Relaxed structures from a DFT study of an adlayer of NbCp on Si-terminated NbSi2(10-12)

They can include metastable forms and reference structures, such as a clean host or a free molecule. Learned potentials proposed many of the starting structures, and made any amorphous part.

A slab (C15H15Nb30Si60), relaxed in rev-vdW-DF2 with the first 45 atoms held:
120
Lattice="14.3393 0 0 -4.658 10.7008 0 0 0 27.5" pbc="T T F"
Si 10.837 1.617 6
Si 6.56 2.243 6.037
Si -0.275 5.184 6
Si 9.787 5.81 6.037
Si 2.952 8.751 6
Si -1.325 9.377 6.037
Si 13.782 0.504 6.487
Si 2.67 4.071 6.487
Si 5.897 7.638 6.487
Nb 8.364 0.541 6.881
Si 4.105 1.081 6.863
Nb 11.592 4.108 6.881
Si 7.332 4.648 6.863
Nb 0.479 7.674 6.881
Si 10.559 8.215 6.863
Nb 0.284 2.986 7.313
Nb 3.511 6.553 7.313
Nb 6.738 10.12 7.313
Nb 1.702 0.082 7.744
Nb 4.929 3.648 7.744
Nb 8.156 7.215 7.744
Si 9.119 3.031 7.763
Si -1.993 6.598 7.763
Si 1.234 10.165 7.763
Si 12.238 1.901 8.138
Si 1.126 5.468 8.138
Si 4.353 9.035 8.138
Si 6.803 2.023 8.588
Si 2.526 2.649 8.626
Si 10.03 5.59 8.588
Si 5.753 6.216 8.626
Si -1.082 9.157 8.588
Si 8.981 9.783 8.626
Si 9.748 0.911 9.076
Si -1.364 4.478 9.076
Si 1.863 8.045 9.076
Nb 4.331 0.947 9.47
Si 0.071 1.487 9.451
Nb 7.558 4.514 9.47
Si 3.298 5.054 9.451
Nb 10.785 8.081 9.47
Si 6.525 8.621 9.451
Nb 10.589 3.393 9.901
Nb -0.523 6.96 9.901
Nb 2.704 10.526 9.901
Nb 11.992 0.499 10.324
Nb 0.889 4.042 10.329
Si 8.311 6.99 10.31
Nb 4.118 7.608 10.313
Si -2.799 10.551 10.31
Si 5.103 3.432 10.352
Si 8.225 2.299 10.731
Si 11.419 5.866 10.704
Si 0.346 9.418 10.736
Si 2.808 2.425 11.077
Si 12.839 3.026 11.142
Si 5.956 5.998 11.225
Si 1.748 6.596 11.246
Si 4.942 10.186 11.152
Si 9.192 9.59 11.27
Si 5.712 1.354 11.656
Si 8.924 4.902 11.706
Si -2.165 8.438 11.691
Si -0.771 5.462 12.001
Nb 6.789 8.537 12.021
Si 2.507 8.991 12.049
Nb 0.382 1.38 12.075
Nb 3.554 4.871 12.077
Si 10.412 1.893 12.206
Nb 3.353 0.159 12.408
Nb 6.623 3.793 12.426
Nb 9.795 7.345 12.401
Si 12.269 0.361 12.949
Nb 7.929 0.888 12.894
Nb 11.185 4.464 12.858
Nb 0.073 7.968 12.879
Si 1.073 3.992 13.019
Si 4.492 7.391 12.965
Si 7.386 6.268 13.194
Si -3.636 9.729 13.229
Si 2.761 2.451 13.457
Si 13.052 2.834 13.544
Si 5.062 9.846 13.544
Si 8.966 3.298 13.616
Si -2.335 6.868 13.674
Si 1.825 6.318 13.761
Si 0.919 10.276 13.901
Nb 5.136 2.107 14.162
Nb -0.594 5.246 14.609
Nb 2.92 8.714 14.63
H 6.755 4.469 15.449
H 4.078 4.628 15.694
C 6.094 3.662 15.753
C 4.686 3.753 15.916
H 7.515 1.973 16.115
C 6.492 2.341 16.12
H 5.076 6.993 16.106
H -0.273 2.619 16.309
C 4.296 7.712 16.349
C 4.209 2.496 16.389
H 11.631 3.811 16.424
H 5.407 9.658 16.363
C 5.325 1.622 16.518
C -0.463 3.681 16.454
C -1.747 4.304 16.544
C 4.467 9.121 16.465
H 3.176 2.242 16.615
H 1.601 4.503 16.699
C 0.529 4.681 16.666
H 2.516 6.413 16.724
C 2.938 7.409 16.66
C -1.546 5.682 16.808
C 3.212 9.692 16.817
H 5.284 0.597 16.874
C -0.144 5.922 16.877
H -2.327 6.429 16.93
C 2.264 8.633 16.944
H 7.679 0.042 17.006
H 0.317 6.882 17.07
H 1.223 8.751 17.233

A slab (C15H15Nb30Si60), relaxed in rev-vdW-DF2 with the first 45 atoms held:
120
Lattice="14.3393 0 0 -4.658 10.7008 0 0 0 27.5" pbc="T T F"
Si 10.837 1.617 6
Si 6.56 2.243 6.037
Si -0.275 5.184 6
Si 9.787 5.81 6.037
Si 2.952 8.751 6
Si -1.325 9.377 6.037
Si 13.782 0.504 6.487
Si 2.67 4.071 6.487
Si 5.897 7.638 6.487
Nb 8.364 0.541 6.881
Si 4.105 1.081 6.863
Nb 11.592 4.108 6.881
Si 7.332 4.648 6.863
Nb 0.479 7.674 6.881
Si 10.559 8.215 6.863
Nb 0.284 2.986 7.313
Nb 3.511 6.553 7.313
Nb 6.738 10.12 7.313
Nb 1.702 0.082 7.744
Nb 4.929 3.648 7.744
Nb 8.156 7.215 7.744
Si 9.119 3.031 7.763
Si -1.993 6.598 7.763
Si 1.234 10.165 7.763
Si 12.238 1.901 8.138
Si 1.126 5.468 8.138
Si 4.353 9.035 8.138
Si 6.803 2.023 8.588
Si 2.526 2.649 8.626
Si 10.03 5.59 8.588
Si 5.753 6.216 8.626
Si -1.082 9.157 8.588
Si 8.981 9.783 8.626
Si 9.748 0.911 9.076
Si -1.364 4.478 9.076
Si 1.863 8.045 9.076
Nb 4.331 0.947 9.47
Si 0.071 1.487 9.451
Nb 7.558 4.514 9.47
Si 3.298 5.054 9.451
Nb 10.785 8.081 9.47
Si 6.525 8.621 9.451
Nb 10.589 3.393 9.901
Nb -0.523 6.96 9.901
Nb 2.704 10.526 9.901
Nb 12.001 0.476 10.31
Si 5.107 3.429 10.336
Nb 0.883 4.04 10.333
Si 8.313 6.987 10.311
Nb 4.119 7.628 10.332
Si -2.817 10.552 10.302
Si 8.214 2.287 10.718
Si 11.421 5.872 10.716
Si 0.354 9.419 10.723
Si 2.806 2.437 11.07
Si 1.748 6.588 11.137
Si 12.84 3.029 11.233
Si 9.185 9.577 11.244
Si 4.948 10.171 11.157
Si 5.958 6.017 11.271
Si 5.692 1.341 11.657
Si 8.937 4.895 11.71
Si -2.179 8.456 11.696
Si 10.403 1.856 12.02
Nb 3.563 4.878 12.043
Si -0.785 5.439 12.003
Nb 6.786 8.515 12.046
Nb 0.388 1.392 12.08
Si 2.535 9.064 12.222
Nb 3.317 0.17 12.384
Nb 6.627 3.787 12.42
Nb 9.796 7.349 12.404
Nb 0.065 7.95 12.839
Nb 7.948 0.902 12.895
Nb 11.173 4.423 12.868
Si 12.331 0.385 12.974
Si 1.088 3.942 13.023
Si 4.347 7.481 12.96
Si 7.449 6.208 13.229
Si -3.739 9.76 13.231
Si 2.905 2.504 13.428
Si 1.915 6.265 13.532
Si 5.177 9.974 13.556
Si 8.868 3.263 13.7
Si -2.358 6.828 13.657
Si 0.897 10.282 13.685
Si 13.017 2.881 13.76
Nb 5.26 2.058 14.228
Nb 10.675 1.668 14.616
Nb -0.396 5.494 14.609
H 4.659 4.687 15.847
H 7.198 3.85 15.953
C 6.324 3.223 16.105
C 4.981 3.67 16.058
H 7.092 9.869 16.161
C 4.132 2.552 16.324
C 11.347 0.152 16.39
H 13.185 1.414 16.444
C 6.316 1.822 16.369
H 3.048 2.568 16.407
H 1.551 7.173 16.444
H 7.185 1.179 16.467
C 12.103 1.348 16.533
C 4.955 1.408 16.513
C 9.975 0.466 16.635
H 1.819 4.488 16.578
C 0.882 5.037 16.615
C 0.742 6.455 16.554
H 4.494 10.457 16.615
H 4.61 0.404 16.742
C -0.634 6.77 16.669
H -1.065 7.767 16.653
C 11.194 2.404 16.845
C -0.416 4.476 16.789
C -1.36 5.548 16.811
C 9.882 1.853 16.914
H -0.629 3.423 16.931
H 11.904 5.475 16.941
H 11.442 3.444 17.023
H 8.978 2.405 17.154

A slab (C15H15Nb30Si60), relaxed in rev-vdW-DF2 with the first 45 atoms held:
120
Lattice="14.3393 0 0 -4.658 10.7008 0 0 0 27.5" pbc="T T F"
Si 10.837 1.617 6
Si 6.56 2.243 6.037
Si -0.275 5.184 6
Si 9.787 5.81 6.037
Si 2.952 8.751 6
Si -1.325 9.377 6.037
Si 13.782 0.504 6.487
Si 2.67 4.071 6.487
Si 5.897 7.638 6.487
Nb 8.364 0.541 6.881
Si 4.105 1.081 6.863
Nb 11.592 4.108 6.881
Si 7.332 4.648 6.863
Nb 0.479 7.674 6.881
Si 10.559 8.215 6.863
Nb 0.284 2.986 7.313
Nb 3.511 6.553 7.313
Nb 6.738 10.12 7.313
Nb 1.702 0.082 7.744
Nb 4.929 3.648 7.744
Nb 8.156 7.215 7.744
Si 9.119 3.031 7.763
Si -1.993 6.598 7.763
Si 1.234 10.165 7.763
Si 12.238 1.901 8.138
Si 1.126 5.468 8.138
Si 4.353 9.035 8.138
Si 6.803 2.023 8.588
Si 2.526 2.649 8.626
Si 10.03 5.59 8.588
Si 5.753 6.216 8.626
Si -1.082 9.157 8.588
Si 8.981 9.783 8.626
Si 9.748 0.911 9.076
Si -1.364 4.478 9.076
Si 1.863 8.045 9.076
Nb 4.331 0.947 9.47
Si 0.071 1.487 9.451
Nb 7.558 4.514 9.47
Si 3.298 5.054 9.451
Nb 10.785 8.081 9.47
Si 6.525 8.621 9.451
Nb 10.589 3.393 9.901
Nb -0.523 6.96 9.901
Nb 2.704 10.526 9.901
Nb 12.001 0.475 10.308
Si 5.107 3.43 10.338
Nb 0.883 4.04 10.331
Si 8.312 6.985 10.312
Nb 4.118 7.627 10.332
Si -2.816 10.552 10.303
Si 8.214 2.287 10.717
Si 11.42 5.872 10.716
Si 0.353 9.419 10.724
Si 2.806 2.437 11.066
Si 1.746 6.591 11.144
Si 4.949 10.168 11.15
Si 12.84 3.027 11.232
Si 9.185 9.576 11.242
Si 5.956 6.015 11.275
Si 5.688 1.342 11.661
Si 8.936 4.89 11.715
Si -2.178 8.458 11.696
Si 10.405 1.852 12.019
Nb 3.559 4.881 12.042
Si -0.786 5.44 12.001
Nb 6.787 8.514 12.046
Nb 0.389 1.392 12.079
Si 2.529 9.065 12.22
Nb 3.315 0.172 12.388
Nb 6.627 3.784 12.424
Nb 9.796 7.348 12.402
Nb 0.065 7.952 12.842
Nb 7.945 0.901 12.889
Nb 11.177 4.422 12.867
Si 12.34 0.366 12.97
Si 1.082 3.941 13.017
Si 4.344 7.484 12.961
Si 7.454 6.206 13.229
Si -3.745 9.76 13.231
Si 2.908 2.512 13.419
Si 1.906 6.259 13.546
Si 5.162 9.968 13.544
Si 8.881 3.247 13.708
Si -2.359 6.831 13.655
Si 0.899 10.289 13.685
Si 13.014 2.869 13.756
Nb 5.251 2.068 14.235
Nb 10.688 1.619 14.615
Nb -0.407 5.488 14.607
H 5.375 4.806 15.738
C 5.339 3.749 15.988
H 7.502 3.208 16.122
H 7.993 10.352 16.071
C 6.462 2.904 16.196
C 4.162 2.964 16.194
H 3.138 3.33 16.179
C 11.846 0.337 16.325
H 5.38 9.713 16.325
C 10.465 0.006 16.436
C 4.566 1.633 16.508
C 5.989 1.599 16.509
H 2.077 5.515 16.512
H 0.568 7.761 16.489
C 11.99 1.717 16.648
C 0.991 5.555 16.567
C 0.197 6.744 16.578
H 6.595 0.721 16.709
H 3.906 0.791 16.701
H 12.934 2.247 16.707
C 0.117 4.441 16.718
C 9.75 1.186 16.795
H 0.425 3.399 16.768
C -1.214 4.944 16.832
C -1.162 6.359 16.753
H -2.014 7.032 16.812
C 10.697 2.244 16.934
H 12.221 4.36 16.949
H 8.685 1.261 16.982
H 10.455 3.263 17.225

A slab (C15H15Nb30Si60), relaxed in rev-vdW-DF2 with the first 45 atoms held:
120
Lattice="14.3393 0 0 -4.658 10.7008 0 0 0 27.5" pbc="T T F"
Si 10.837 1.617 6
Si 6.56 2.243 6.037
Si -0.275 5.184 6
Si 9.787 5.81 6.037
Si 2.952 8.751 6
Si -1.325 9.377 6.037
Si 13.782 0.504 6.487
Si 2.67 4.071 6.487
Si 5.897 7.638 6.487
Nb 8.364 0.541 6.881
Si 4.105 1.081 6.863
Nb 11.592 4.108 6.881
Si 7.332 4.648 6.863
Nb 0.479 7.674 6.881
Si 10.559 8.215 6.863
Nb 0.284 2.986 7.313
Nb 3.511 6.553 7.313
Nb 6.738 10.12 7.313
Nb 1.702 0.082 7.744
Nb 4.929 3.648 7.744
Nb 8.156 7.215 7.744
Si 9.119 3.031 7.763
Si -1.993 6.598 7.763
Si 1.234 10.165 7.763
Si 12.238 1.901 8.138
Si 1.126 5.468 8.138
Si 4.353 9.035 8.138
Si 6.803 2.023 8.588
Si 2.526 2.649 8.626
Si 10.03 5.59 8.588
Si 5.753 6.216 8.626
Si -1.082 9.157 8.588
Si 8.981 9.783 8.626
Si 9.748 0.911 9.076
Si -1.364 4.478 9.076
Si 1.863 8.045 9.076
Nb 4.331 0.947 9.47
Si 0.071 1.487 9.451
Nb 7.558 4.514 9.47
Si 3.298 5.054 9.451
Nb 10.785 8.081 9.47
Si 6.525 8.621 9.451
Nb 10.589 3.393 9.901
Nb -0.523 6.96 9.901
Nb 2.704 10.526 9.901
Nb 12.002 0.475 10.307
Si 5.108 3.43 10.338
Nb 0.883 4.04 10.331
Si 8.312 6.985 10.312
Nb 4.118 7.627 10.332
Si -2.816 10.552 10.303
Si 8.214 2.287 10.717
Si 11.42 5.872 10.716
Si 0.353 9.419 10.724
Si 2.806 2.437 11.067
Si 1.746 6.591 11.144
Si 4.95 10.168 11.149
Si 12.84 3.026 11.232
Si 9.185 9.575 11.241
Si 5.956 6.015 11.276
Si 5.688 1.342 11.661
Si 8.936 4.89 11.716
Si -2.178 8.458 11.697
Si 10.406 1.851 12.019
Nb 3.559 4.881 12.042
Si -0.786 5.439 12
Nb 6.787 8.513 12.046
Nb 0.389 1.392 12.079
Si 2.53 9.064 12.219
Nb 3.315 0.172 12.388
Nb 6.628 3.784 12.425
Nb 9.797 7.348 12.403
Nb 0.065 7.952 12.842
Nb 7.945 0.901 12.888
Nb 11.178 4.421 12.868
Si 12.342 0.363 12.969
Si 1.084 3.94 13.017
Si 4.345 7.482 12.96
Si 7.455 6.206 13.229
Si -3.745 9.76 13.231
Si 2.911 2.512 13.421
Si 1.905 6.258 13.546
Si 5.16 9.966 13.542
Si 8.884 3.244 13.709
Si -2.358 6.83 13.656
Si 0.899 10.288 13.685
Si 13.014 2.867 13.756
Nb 5.255 2.066 14.236
Nb 10.69 1.611 14.615
Nb -0.408 5.483 14.606
H 5.432 4.8 15.741
C 5.375 3.744 15.989
H 7.527 3.159 16.126
H 8.014 10.348 16.053
C 6.48 2.876 16.198
C 4.182 2.982 16.194
H 3.166 3.368 16.177
C 11.86 0.323 16.313
H 5.408 9.682 16.303
C 5.824 10.68 16.42
C 4.56 1.644 16.511
C 5.981 1.582 16.512
H 2.073 5.484 16.514
H 0.579 7.739 16.502
C 11.992 1.701 16.649
C 0.988 5.53 16.569
C 0.201 6.724 16.585
H 6.571 0.692 16.714
H 3.882 0.816 16.702
H 12.93 2.239 16.714
C 0.107 4.42 16.712
C 9.757 1.148 16.791
H 0.41 3.376 16.756
C -1.222 4.931 16.827
C -1.161 6.346 16.756
H -2.009 7.023 16.817
C 10.694 2.213 16.942
H 12.209 4.351 16.938
H 8.69 1.209 16.977
H 10.444 3.227 17.243

A slab (C20H20Nb31Si60), relaxed in rev-vdW-DF2 with the first 45 atoms held:
131
Lattice="14.3393 0 0 -4.658 10.7008 0 0 0 27.5" pbc="T T F"
Si 10.837 1.617 6
Si 6.56 2.243 6.037
Si -0.275 5.184 6
Si 9.787 5.81 6.037
Si 2.952 8.751 6
Si -1.325 9.377 6.037
Si 13.782 0.504 6.487
Si 2.67 4.071 6.487
Si 5.897 7.638 6.487
Nb 8.364 0.541 6.881
Si 4.105 1.081 6.863
Nb 11.592 4.108 6.881
Si 7.332 4.648 6.863
Nb 0.479 7.674 6.881
Si 10.559 8.215 6.863
Nb 0.284 2.986 7.313
Nb 3.511 6.553 7.313
Nb 6.738 10.12 7.313
Nb 1.702 0.082 7.744
Nb 4.929 3.648 7.744
Nb 8.156 7.215 7.744
Si 9.119 3.031 7.763
Si -1.993 6.598 7.763
Si 1.234 10.165 7.763
Si 12.238 1.901 8.138
Si 1.126 5.468 8.138
Si 4.353 9.035 8.138
Si 6.803 2.023 8.588
Si 2.526 2.649 8.626
Si 10.03 5.59 8.588
Si 5.753 6.216 8.626
Si -1.082 9.157 8.588
Si 8.981 9.783 8.626
Si 9.748 0.911 9.076
Si -1.364 4.478 9.076
Si 1.863 8.045 9.076
Nb 4.331 0.947 9.47
Si 0.071 1.487 9.451
Nb 7.558 4.514 9.47
Si 3.298 5.054 9.451
Nb 10.785 8.081 9.47
Si 6.525 8.621 9.451
Nb 10.589 3.393 9.901
Nb -0.523 6.96 9.901
Nb 2.704 10.526 9.901
Nb 0.892 4.041 10.323
Si 8.297 6.997 10.321
Nb 4.104 7.601 10.293
Si -2.786 10.556 10.302
Nb 11.992 0.499 10.36
Si 5.118 3.442 10.364
Si 11.431 5.866 10.696
Si 0.329 9.419 10.732
Si 8.232 2.302 10.756
Si 2.828 2.433 11.07
Si 12.84 3.038 11.143
Si 1.735 6.587 11.235
Si 9.197 9.575 11.185
Si 4.933 10.223 11.211
Si 5.976 6.031 11.306
Si 5.728 1.352 11.669
Si 8.918 4.923 11.724
Si -2.211 8.458 11.723
Nb 0.414 1.417 12.027
Si -0.77 5.47 12.002
Nb 6.755 8.534 11.985
Si 2.486 8.989 12.041
Nb 3.551 4.872 12.081
Si 10.446 1.852 12.234
Nb 3.33 0.161 12.421
Nb 9.806 7.34 12.408
Nb 6.632 3.81 12.461
Nb 11.2 4.446 12.849
Nb 7.961 0.851 12.927
Si 4.348 7.373 12.914
Nb 0.043 7.983 12.868
Si 12.472 0.329 13.042
Si 1.046 3.98 13.016
Si -3.864 9.798 13.245
Si 7.455 6.341 13.346
Si 2.76 2.47 13.447
Si 13.055 2.79 13.541
Si 8.99 3.273 13.619
Si -2.316 6.845 13.649
Si 5.077 9.709 13.644
Si 1.776 6.315 13.758
Si 0.883 10.29 13.892
Nb 5.13 2.122 14.161
Nb 8.171 8.786 14.399
Nb -0.629 5.212 14.617
Nb 2.819 8.696 14.623
H 6.802 4.431 15.471
H 4.127 4.683 15.661
C 6.108 3.648 15.767
C 4.7 3.79 15.9
H -3.411 8.539 15.991
H 0.01 0.228 16.127
C 6.45 2.314 16.145
H 4.888 6.965 16.142
H 7.459 1.907 16.157
C 9.873 8.692 16.207
H -0.467 2.547 16.293
H 11.477 3.815 16.316
C 9.217 9.961 16.273
C 4.17 2.552 16.366
C -0.627 3.612 16.447
C 4.094 7.666 16.39
C 5.25 1.639 16.521
C 12.446 4.275 16.49
H 9.103 6.611 16.465
C 8.919 7.683 16.466
H 5.154 9.642 16.505
H 3.124 2.337 16.576
H 2.323 6.327 16.613
C 2.728 7.332 16.612
C 4.231 9.075 16.559
C 7.852 9.729 16.587
C 0.387 4.573 16.722
C 7.659 8.316 16.694
H 7.101 10.504 16.729
H 1.451 4.362 16.799
C -1.658 5.639 16.795
H 5.163 0.617 16.879
C -0.254 5.829 16.931
H -2.418 6.407 16.914
C 2.016 8.536 16.891
C 2.951 9.613 16.858
H 6.739 7.81 16.966
H 0.956 8.634 17.107
H 2.734 10.654 17.068
H 0.227 6.763 17.189

A slab (C20H20Nb31Si60), relaxed in rev-vdW-DF2 with the first 45 atoms held:
131
Lattice="14.3393 0 0 -4.658 10.7008 0 0 0 27.5" pbc="T T F"
Si 10.837 1.617 6
Si 6.56 2.243 6.037
Si -0.275 5.184 6
Si 9.787 5.81 6.037
Si 2.952 8.751 6
Si -1.325 9.377 6.037
Si 13.782 0.504 6.487
Si 2.67 4.071 6.487
Si 5.897 7.638 6.487
Nb 8.364 0.541 6.881
Si 4.105 1.081 6.863
Nb 11.592 4.108 6.881
Si 7.332 4.648 6.863
Nb 0.479 7.674 6.881
Si 10.559 8.215 6.863
Nb 0.284 2.986 7.313
Nb 3.511 6.553 7.313
Nb 6.738 10.12 7.313
Nb 1.702 0.082 7.744
Nb 4.929 3.648 7.744
Nb 8.156 7.215 7.744
Si 9.119 3.031 7.763
Si -1.993 6.598 7.763
Si 1.234 10.165 7.763
Si 12.238 1.901 8.138
Si 1.126 5.468 8.138
Si 4.353 9.035 8.138
Si 6.803 2.023 8.588
Si 2.526 2.649 8.626
Si 10.03 5.59 8.588
Si 5.753 6.216 8.626
Si -1.082 9.157 8.588
Si 8.981 9.783 8.626
Si 9.748 0.911 9.076
Si -1.364 4.478 9.076
Si 1.863 8.045 9.076
Nb 4.331 0.947 9.47
Si 0.071 1.487 9.451
Nb 7.558 4.514 9.47
Si 3.298 5.054 9.451
Nb 10.785 8.081 9.47
Si 6.525 8.621 9.451
Nb 10.589 3.393 9.901
Nb -0.523 6.96 9.901
Nb 2.704 10.526 9.901
Nb 11.999 0.478 10.309
Si 5.106 3.427 10.337
Nb 0.87 4.033 10.322
Si 8.329 6.998 10.339
Nb 4.112 7.624 10.348
Si -2.819 10.559 10.298
Si 8.238 2.277 10.721
Si 11.417 5.865 10.719
Si 0.348 9.42 10.705
Si 2.812 2.452 11.061
Si 6.021 6.014 11.088
Si 1.747 6.561 11.14
Si 9.174 9.593 11.248
Si 4.972 10.154 11.177
Si 12.825 3.02 11.25
Si 5.698 1.333 11.653
Si 8.935 4.943 11.668
Si -2.156 8.469 11.676
Si 10.397 1.863 12.045
Si -0.795 5.425 12.003
Nb 0.401 1.408 12.073
Nb 3.62 4.878 12.086
Nb 6.79 8.418 12.081
Si 2.474 9.092 12.151
Nb 3.329 0.18 12.362
Nb 6.653 3.745 12.413
Nb 9.844 7.377 12.407
Nb 0.071 7.951 12.822
Nb 7.964 0.891 12.876
Nb 11.164 4.436 12.909
Si 12.351 0.34 12.959
Si 1.098 3.969 13.001
Si 4.243 7.536 13.033
Si -3.692 9.785 13.195
Si 2.864 2.486 13.42
Si 5.987 5.995 13.472
Si 1.921 6.319 13.555
Si 5.09 9.885 13.586
Si -2.288 6.848 13.65
Si 0.91 10.275 13.662
Si 12.992 2.855 13.763
Si 8.819 3.203 13.927
Nb 5.199 2.02 14.225
Nb 8.376 5.735 14.209
Nb 10.685 1.52 14.625
Nb -0.384 5.427 14.612
H 9.817 8.232 15.461
H 7.132 8.15 15.748
C 9.236 7.377 15.79
H 4.754 4.503 16.012
C 7.825 7.342 15.965
H 10.793 5.795 16.134
H 7.157 3.302 16.22
C 4.931 3.442 16.168
C 9.75 6.099 16.165
H 7.909 10.253 16.164
C 3.924 2.433 16.265
H 2.85 2.599 16.283
C 6.195 2.809 16.291
H 2.26 5.28 16.29
C 11.813 0.302 16.39
C 4.574 1.178 16.42
C 5.981 1.412 16.438
C 1.189 5.382 16.447
H 0.883 7.609 16.442
H 4.082 0.213 16.51
H 6.746 0.649 16.547
C 7.47 6.059 16.468
H 5.253 9.813 16.524
C 10.415 0.075 16.568
C 12.062 1.685 16.608
H 13.04 2.151 16.596
C 8.658 5.292 16.591
C 0.466 6.612 16.553
H 0.522 3.257 16.667
C 0.271 4.315 16.657
H 6.468 5.731 16.727
C -0.889 6.298 16.844
C 9.8 1.321 16.868
C 10.82 2.32 16.893
C -1.014 4.886 16.904
H 8.728 4.286 16.99
H -1.689 7.019 16.995
H 8.748 1.481 17.081
H 10.666 3.369 17.123
H 12.418 4.34 17.131

A slab (C20H20Nb31Si60), relaxed in rev-vdW-DF2 with the first 45 atoms held:
131
Lattice="14.3393 0 0 -4.658 10.7008 0 0 0 27.5" pbc="T T F"
Si 10.837 1.617 6
Si 6.56 2.243 6.037
Si -0.275 5.184 6
Si 9.787 5.81 6.037
Si 2.952 8.751 6
Si -1.325 9.377 6.037
Si 13.782 0.504 6.487
Si 2.67 4.071 6.487
Si 5.897 7.638 6.487
Nb 8.364 0.541 6.881
Si 4.105 1.081 6.863
Nb 11.592 4.108 6.881
Si 7.332 4.648 6.863
Nb 0.479 7.674 6.881
Si 10.559 8.215 6.863
Nb 0.284 2.986 7.313
Nb 3.511 6.553 7.313
Nb 6.738 10.12 7.313
Nb 1.702 0.082 7.744
Nb 4.929 3.648 7.744
Nb 8.156 7.215 7.744
Si 9.119 3.031 7.763
Si -1.993 6.598 7.763
Si 1.234 10.165 7.763
Si 12.238 1.901 8.138
Si 1.126 5.468 8.138
Si 4.353 9.035 8.138
Si 6.803 2.023 8.588
Si 2.526 2.649 8.626
Si 10.03 5.59 8.588
Si 5.753 6.216 8.626
Si -1.082 9.157 8.588
Si 8.981 9.783 8.626
Si 9.748 0.911 9.076
Si -1.364 4.478 9.076
Si 1.863 8.045 9.076
Nb 4.331 0.947 9.47
Si 0.071 1.487 9.451
Nb 7.558 4.514 9.47
Si 3.298 5.054 9.451
Nb 10.785 8.081 9.47
Si 6.525 8.621 9.451
Nb 10.589 3.393 9.901
Nb -0.523 6.96 9.901
Nb 2.704 10.526 9.901
Nb 0.892 4.045 10.323
Si 8.298 6.997 10.321
Nb 4.102 7.603 10.295
Si -2.789 10.555 10.304
Nb 11.99 0.498 10.359
Si 5.118 3.441 10.366
Si 11.428 5.868 10.699
Si 0.326 9.422 10.731
Si 8.236 2.299 10.759
Si 2.828 2.435 11.067
Si 12.843 3.041 11.138
Si 1.73 6.59 11.241
Si 9.198 9.569 11.167
Si 4.934 10.22 11.223
Si 5.974 6.032 11.307
Si 5.732 1.35 11.678
Si 8.92 4.926 11.73
Si -2.219 8.462 11.732
Nb 0.41 1.413 12.03
Si -0.773 5.481 12.008
Nb 6.757 8.531 11.963
Si 2.477 8.993 12.04
Nb 3.55 4.873 12.082
Si 10.454 1.851 12.223
Nb 3.331 0.166 12.419
Nb 9.8 7.346 12.415
Nb 6.634 3.809 12.459
Nb 7.966 0.842 12.934
Nb 11.203 4.453 12.85
Si 4.315 7.385 12.915
Nb 0.042 7.998 12.872
Si 12.474 0.328 13.048
Si 1.038 3.981 13.011
Si 7.46 6.346 13.343
Si -3.937 9.796 13.259
Si 2.749 2.472 13.443
Si 13.045 2.782 13.529
Si 9.007 3.251 13.61
Si -2.319 6.863 13.673
Si 5.105 9.68 13.674
Si 1.773 6.323 13.774
Si 0.86 10.337 13.886
Nb 5.116 2.185 14.166
Nb 8.05 8.799 14.421
Nb -0.626 5.203 14.62
Nb 2.765 8.735 14.62
H 4.65 5.066 15.362
H 7.182 4.201 15.498
C 4.965 4.087 15.718
C 6.303 3.617 15.754
H -3.586 9.433 16.016
C 4.119 3.049 16.21
C 9.713 9.179 16.207
C 6.292 2.28 16.253
H 12.375 2.804 16.259
H 9.756 6.94 16.264
H 5.204 7.951 16.325
H 13.389 0.49 16.353
H 7.171 1.66 16.405
H 0.727 3.008 16.421
H 3.044 3.113 16.35
C -1.399 3.715 16.438
C 9.195 7.864 16.358
C 8.649 10.108 16.397
C 4.94 1.933 16.549
C 0.018 3.826 16.532
H 3.119 6.297 16.535
C 4.177 8.257 16.498
C -1.963 4.998 16.646
H 11.316 5.232 16.641
C 3.063 7.38 16.591
C 7.803 7.976 16.66
C 7.471 9.364 16.688
C 3.706 9.594 16.688
H 4.312 10.496 16.682
C 0.33 5.18 16.842
C 1.897 8.175 16.811
C -0.893 5.909 16.907
H 7.138 7.143 16.874
H 0.879 7.821 16.909
C 2.302 9.535 16.882
H 6.498 9.79 16.916
H 4.579 0.996 16.963
H 1.321 5.564 17.05
H -1.016 6.962 17.145
H 1.645 10.377 17.064
